Relaxed structures: C2/m Ta2Te3(20-1) on F-43m ZnS(100)

3 cells of Ta2Te3(20-1) on 8 of ZnS(100), with [010] along [001]; the film is strained by +4.6% and +1.7% in the plane and −2.2% along its normal. The learned potential PET-MAD placed the film on the substrate, for up to three pairs of terminations. DFT then relaxed up to 6 Å on each side of the interface, with the rest of the substrate held and the rest of the film rigid, and the same atoms of each slab alone.

The interface (56 S, 24 Ta, 36 Te and 56 Zn atoms), relaxed in r2SCAN+rVV10:
172
Lattice="-7.595 -7.595 0 3.7975 -11.3925 0 0 0 44.8" pbc="T T F"
Zn -1.904 -17.087 6.813
Zn 1.893 -13.289 6.813
Zn -1.904 -9.492 6.813
Zn 1.893 -5.694 6.813
S -4.012 -17.087 7.013
S -3.593 -13.289 7.009
S -0.215 -13.289 7.013
S -4.012 -9.492 7.013
S 0.205 -9.491 7.009
S -3.593 -5.694 7.009
S -0.215 -5.694 7.013
S 0.205 -1.896 7.009
Zn -3.8 -15.187 8.4
Zn -0.002 -15.189 8.4
Zn -3.799 -11.391 8.4
Zn -0.002 -11.389 8.4
Zn 3.796 -11.391 8.4
Zn -3.8 -7.592 8.4
Zn -0.002 -7.594 8.4
Zn -0.002 -3.794 8.4
S -1.901 -15.204 9.75
S -5.699 -11.407 9.75
S -1.901 -11.375 9.752
S 1.896 -11.407 9.75
S -5.698 -7.577 9.752
S -1.901 -7.609 9.75
S 1.897 -7.577 9.752
S -1.901 -3.78 9.752
Zn -1.898 -17.087 11.111
Zn -5.696 -13.289 11.111
Zn -1.898 -13.291 11.09
Zn 1.899 -13.289 11.111
Zn -5.696 -9.494 11.09
Zn -1.898 -9.492 11.111
Zn 1.899 -9.494 11.09
Zn -1.898 -5.696 11.09
S -3.798 -17.089 12.434
S -3.798 -13.291 12.434
S 0 -13.291 12.434
S -3.798 -9.494 12.434
S 0 -9.494 12.434
S -3.797 -5.696 12.434
S 0 -5.696 12.434
S 0 -1.899 12.434
Zn -3.798 -15.19 13.776
Zn -3.798 -11.393 13.776
Zn 0 -11.392 13.776
Zn -3.798 -7.595 13.776
Zn 0 -7.595 13.776
Zn -3.797 -3.797 13.776
Zn 0 -3.797 13.776
Zn 0 0 13.776
S -1.899 -15.19 15.119
S -5.696 -11.392 15.119
S -1.899 -11.392 15.119
S 1.899 -11.392 15.119
S -5.696 -7.595 15.119
S -1.899 -7.595 15.119
S 1.899 -7.595 15.119
S -1.899 -3.797 15.119
Zn -1.899 -13.291 16.462
Zn -5.696 -9.494 16.462
Zn -1.899 -9.494 16.462
Zn 1.899 -9.494 16.462
Zn -5.696 -5.696 16.462
Zn -1.899 -5.696 16.462
Zn 1.899 -5.696 16.462
Zn -1.899 -1.899 16.462
S -3.798 -17.089 17.804
S -3.798 -13.291 17.804
S 0 -13.291 17.804
S -3.798 -9.494 17.804
S 0 -9.494 17.804
S -3.797 -5.696 17.804
S 0 -5.696 17.804
S 0 -1.899 17.804
Zn -3.77 -15.191 19.142
Zn -3.78 -11.392 19.145
Zn 0.018 -11.398 19.143
Zn -3.824 -7.592 19.135
Zn 0.014 -7.592 19.146
Zn -0.035 -3.802 19.131
Zn -0.015 -15.187 19.16
Zn 3.769 -11.387 19.155
S -5.717 -11.405 20.426
S -1.903 -15.179 20.524
S -1.873 -11.453 20.479
S 1.883 -11.388 20.525
S -1.916 -7.574 20.45
S 1.928 -7.615 20.465
S -5.715 -7.538 20.488
S -1.911 -3.754 20.5
Zn -5.795 -9.489 21.732
Zn -1.871 -9.514 21.733
Zn -5.607 -13.3 21.775
Zn -1.91 -5.667 21.808
Zn -1.948 -17.044 21.912
Zn -1.897 -13.312 21.93
Zn 1.877 -13.279 21.913
Zn 1.913 -9.473 21.872
S -3.844 -9.77 22.985
S 0.048 -5.859 23.068
S -0.048 -9.231 23.179
S 0.007 -1.686 23.246
S -3.824 -17.255 23.304
S 0 -13.428 23.342
S -3.813 -13.138 23.264
S -3.778 -5.538 23.253
Zn -3.799 -7.668 23.374
Zn 0.208 -3.79 23.634
Zn -0.006 -11.31 23.721
Zn -3.993 -15.19 23.967
Te -5.856 -11.586 26.129
Te -3.296 -9.057 26.211
Te -0.831 -6.577 26.17
Te -4.722 -15.258 26.801
Te -2.196 -12.722 26.813
Te 0.353 -10.27 26.833
Te -7.249 -7.682 26.874
Te -4.725 -5.143 26.893
Te -2.179 -2.616 26.884
Ta -5.331 -9.593 28.006
Ta -0.279 -4.564 27.994
Ta -2.806 -7.064 28.066
Ta -4.666 -12.785 28.345
Ta -2.13 -10.255 28.396
Ta 0.363 -7.734 28.361
Ta -2.465 -14.972 28.642
Ta 2.604 -9.937 28.632
Ta 0.033 -12.497 28.652
Ta -5.658 -6.747 28.977
Ta -3.123 -4.208 28.972
Ta -0.582 -1.68 28.978
Te -6.255 -11.226 30.055
Te -3.727 -8.701 30.106
Te -1.164 -6.156 30.101
Te -4.969 -15.034 30.158
Te -2.446 -12.503 30.201
Te 0.125 -9.993 30.193
Te -3.83 -18.696 30.868
Te -1.298 -16.164 30.868
Te 1.233 -13.632 30.868
Te -4.295 -10.68 33.271
Te -1.763 -8.149 33.271
Te 0.768 -5.617 33.271
Te -3.149 -14.37 33.936
Te -0.618 -11.839 33.936
Te 1.914 -9.307 33.936
Te -5.652 -6.786 34.105
Te -3.121 -4.254 34.105
Te -0.589 -1.722 34.105
Ta -6.289 -11.22 35.141
Ta -3.758 -8.688 35.141
Ta -1.226 -6.157 35.141
Ta -3.09 -11.898 35.479
Ta -0.559 -9.366 35.479
Ta 1.973 -6.834 35.479
Ta -3.488 -16.564 35.792
Ta -0.957 -14.032 35.792
Ta 1.575 -11.501 35.792
Ta -6.615 -8.364 36.193
Ta -4.083 -5.833 36.193
Ta -1.551 -3.301 36.193
Te -4.693 -10.279 37.228
Te -2.162 -7.748 37.228
Te 0.37 -5.216 37.228
Te -3.429 -14.092 37.336
Te -0.897 -11.561 37.336
Te 1.635 -9.029 37.336
Te -6.108 -6.341 38.044
Te -3.577 -3.81 38.044
Te -1.045 -1.278 38.044

The strained slab of C2/m Ta2Te3(20-1) alone (24 Ta and 36 Te atoms), relaxed in r2SCAN+rVV10:
60
Lattice="-7.595 -7.595 0 3.7975 -11.3925 0 0 0 25.6" pbc="T T F"
Te -5.886 -11.586 6.868
Te -3.354 -9.054 6.868
Te -0.822 -6.523 6.869
Te -4.766 -15.234 7.563
Te -2.233 -12.703 7.564
Te 0.298 -10.171 7.564
Te -7.294 -7.632 7.627
Te -4.763 -5.101 7.627
Te -2.231 -2.569 7.627
Ta -5.354 -9.588 8.751
Ta -2.824 -7.057 8.751
Ta -0.291 -4.525 8.752
Ta -4.717 -12.742 9.111
Ta -2.186 -10.213 9.111
Ta 0.345 -7.681 9.111
Ta -2.527 -14.95 9.395
Ta 0.007 -12.417 9.396
Ta 2.538 -9.884 9.395
Ta -5.681 -6.715 9.701
Ta -3.15 -4.183 9.7
Ta -0.617 -1.65 9.701
Te -6.295 -11.178 10.825
Te -3.763 -8.648 10.826
Te -1.232 -6.115 10.825
Te -5.006 -14.994 10.932
Te -2.473 -12.464 10.932
Te 0.058 -9.932 10.932
Te -3.86 -18.663 11.598
Te -1.328 -16.131 11.598
Te 1.203 -13.6 11.598
Te -4.325 -10.648 14.001
Te -1.793 -8.116 14.001
Te 0.738 -5.584 14.001
Te -3.179 -14.338 14.666
Te -0.647 -11.806 14.666
Te 1.884 -9.275 14.666
Te -5.682 -6.753 14.835
Te -3.151 -4.221 14.835
Te -0.619 -1.69 14.835
Ta -6.319 -11.187 15.871
Ta -3.788 -8.656 15.871
Ta -1.256 -6.124 15.871
Ta -3.12 -11.865 16.209
Ta -0.589 -9.334 16.209
Ta 1.943 -6.802 16.209
Ta -3.518 -16.532 16.522
Ta -0.987 -14 16.522
Ta 1.545 -11.468 16.522
Ta -6.645 -8.332 16.923
Ta -4.113 -5.8 16.923
Ta -1.581 -3.269 16.923
Te -4.723 -10.247 17.957
Te -2.191 -7.715 17.957
Te 0.34 -5.184 17.957
Te -3.459 -14.06 18.066
Te -0.927 -11.528 18.066
Te 1.605 -8.996 18.066
Te -6.138 -6.309 18.774
Te -3.607 -3.777 18.774
Te -1.075 -1.245 18.774

The interface (56 S, 24 Ta, 36 Te and 56 Zn atoms), relaxed in r2SCAN+rVV10:
172
Lattice="-7.595 -7.595 0 3.7975 -11.3925 0 0 0 48" pbc="T T F"
S -3.802 -17.088 7.167
S -0.005 -13.291 7.167
S -3.802 -9.493 7.167
S -0.005 -5.696 7.167
Zn -3.801 -18.535 8.776
Zn -3.8 -15.639 8.774
Zn -0.004 -14.738 8.776
Zn -0.002 -11.841 8.774
Zn -3.801 -10.94 8.776
Zn -3.8 -8.044 8.774
Zn -0.004 -7.143 8.776
Zn -0.002 -4.246 8.774
S -1.905 -15.187 10.039
S -5.702 -11.389 10.039
S -1.902 -11.389 10.038
S 1.893 -11.389 10.039
S -5.699 -7.592 10.038
S -1.905 -7.592 10.039
S 1.896 -7.592 10.038
S -1.901 -3.795 10.038
Zn -5.673 -13.288 11.392
Zn -1.927 -13.288 11.393
Zn -5.725 -9.491 11.393
Zn -1.876 -9.491 11.392
Zn 1.87 -9.491 11.393
Zn -5.673 -5.693 11.392
Zn -1.927 -5.693 11.393
Zn -1.876 -1.896 11.392
S -3.8 -17.089 12.72
S -3.8 -13.29 12.748
S -0.003 -13.291 12.72
S -3.8 -9.494 12.72
S -0.003 -9.493 12.748
S -3.8 -5.696 12.748
S -0.003 -5.696 12.72
S -0.003 -1.898 12.748
Zn -3.798 -15.19 14.075
Zn -3.798 -11.393 14.075
Zn 0 -11.392 14.075
Zn -3.798 -7.595 14.075
Zn 0 -7.595 14.075
Zn -3.797 -3.797 14.075
Zn 0 -3.797 14.075
Zn 0 0 14.075
S -1.899 -15.19 15.417
S -5.696 -11.392 15.417
S -1.899 -11.392 15.417
S 1.899 -11.392 15.417
S -5.696 -7.595 15.417
S -1.899 -7.595 15.417
S 1.899 -7.595 15.417
S -1.899 -3.797 15.417
Zn -1.899 -13.291 16.76
Zn -5.696 -9.494 16.76
Zn -1.899 -9.494 16.76
Zn 1.899 -9.494 16.76
Zn -5.696 -5.696 16.76
Zn -1.899 -5.696 16.76
Zn 1.899 -5.696 16.76
Zn -1.899 -1.899 16.76
S -3.798 -17.089 18.102
S -3.798 -13.291 18.102
S 0 -13.291 18.102
S -3.798 -9.494 18.102
S 0 -9.494 18.102
S -3.797 -5.696 18.102
S 0 -5.696 18.102
S 0 -1.899 18.102
Zn -3.798 -15.19 19.445
Zn -3.798 -11.393 19.445
Zn 0 -11.392 19.445
Zn -3.798 -7.595 19.445
Zn 0 -7.595 19.445
Zn -3.797 -3.797 19.445
Zn 0 -3.797 19.445
Zn 0 0 19.445
S -1.896 -15.195 20.773
S -5.697 -11.397 20.776
S -1.899 -11.393 20.793
S 1.899 -11.4 20.771
S -5.691 -7.601 20.793
S -1.899 -7.592 20.778
S 1.898 -7.596 20.795
S -1.897 -3.811 20.796
Zn -1.895 -13.317 22.119
Zn 1.904 -13.278 22.117
Zn -5.693 -9.522 22.126
Zn -1.898 -9.471 22.123
Zn 1.901 -9.524 22.118
Zn -5.673 -5.679 22.121
Zn -1.895 -5.726 22.143
Zn 1.892 -5.675 22.129
S -3.782 -17.103 23.451
S -3.796 -13.287 23.468
S 0.006 -13.302 23.466
S -3.795 -9.493 23.48
S 0.002 -9.497 23.469
S -3.791 -5.699 23.506
S 0.004 -5.702 23.505
S 0.001 -1.911 23.473
Zn -4.223 -15.194 24.703
Zn -3.342 -11.388 24.746
Zn -0.439 -11.398 24.726
Zn -7.146 -7.599 24.726
Zn -4.248 -7.607 24.764
Zn 0.468 -7.61 24.754
Zn -3.335 -3.787 24.758
Zn -0.44 -3.798 24.766
S -1.878 -11.442 26.347
S 1.951 -7.712 26.332
S -5.719 -7.636 26.36
S -1.892 -3.745 26.382
Te -4.414 -10.486 28.892
Te -1.868 -7.944 28.874
Te 0.656 -5.402 28.903
Te -3.277 -14.135 29.592
Te -0.713 -11.622 29.623
Te 1.791 -9.084 29.618
Te -5.804 -6.52 29.695
Te -3.282 -4.01 29.686
Te -0.735 -1.466 29.664
Ta -6.399 -11.008 30.784
Ta -3.865 -8.49 30.762
Ta -1.338 -5.956 30.773
Ta -3.216 -11.635 31.133
Ta -0.707 -9.121 31.133
Ta 1.833 -6.578 31.135
Ta -3.571 -16.38 31.444
Ta -1.043 -13.859 31.445
Ta 1.512 -11.31 31.449
Ta -1.664 -3.073 31.743
Ta -6.727 -8.141 31.753
Ta -4.195 -5.615 31.768
Te -2.274 -7.553 32.844
Te -4.796 -10.078 32.85
Te 0.253 -5.013 32.85
Te -3.527 -13.883 32.964
Te -0.983 -11.363 32.975
Te 1.532 -8.816 32.973
Te -6.164 -6.172 33.649
Te -3.633 -3.64 33.649
Te -1.101 -1.108 33.649
Te -5.364 -12.08 36.052
Te -2.832 -9.549 36.052
Te -0.3 -7.017 36.052
Te -4.218 -15.771 36.717
Te -1.686 -13.239 36.717
Te 0.846 -10.707 36.717
Te -6.721 -8.186 36.886
Te -4.189 -5.654 36.886
Te -1.658 -3.122 36.886
Ta -4.826 -10.088 37.922
Ta -2.295 -7.557 37.922
Ta 0.237 -5.025 37.922
Ta -4.159 -13.298 38.26
Ta -1.627 -10.766 38.26
Ta 0.904 -8.234 38.26
Ta -2.025 -15.432 38.573
Ta 0.506 -12.901 38.573
Ta 3.038 -10.369 38.573
Ta -5.151 -7.233 38.974
Ta -2.62 -4.701 38.974
Ta -0.088 -2.17 38.974
Te -5.762 -11.68 40.009
Te -3.23 -9.148 40.009
Te -0.698 -6.616 40.009
Te -4.497 -15.492 40.117
Te -1.966 -12.961 40.117
Te 0.566 -10.429 40.117
Te -7.177 -7.741 40.825
Te -4.645 -5.21 40.825
Te -2.114 -2.678 40.825
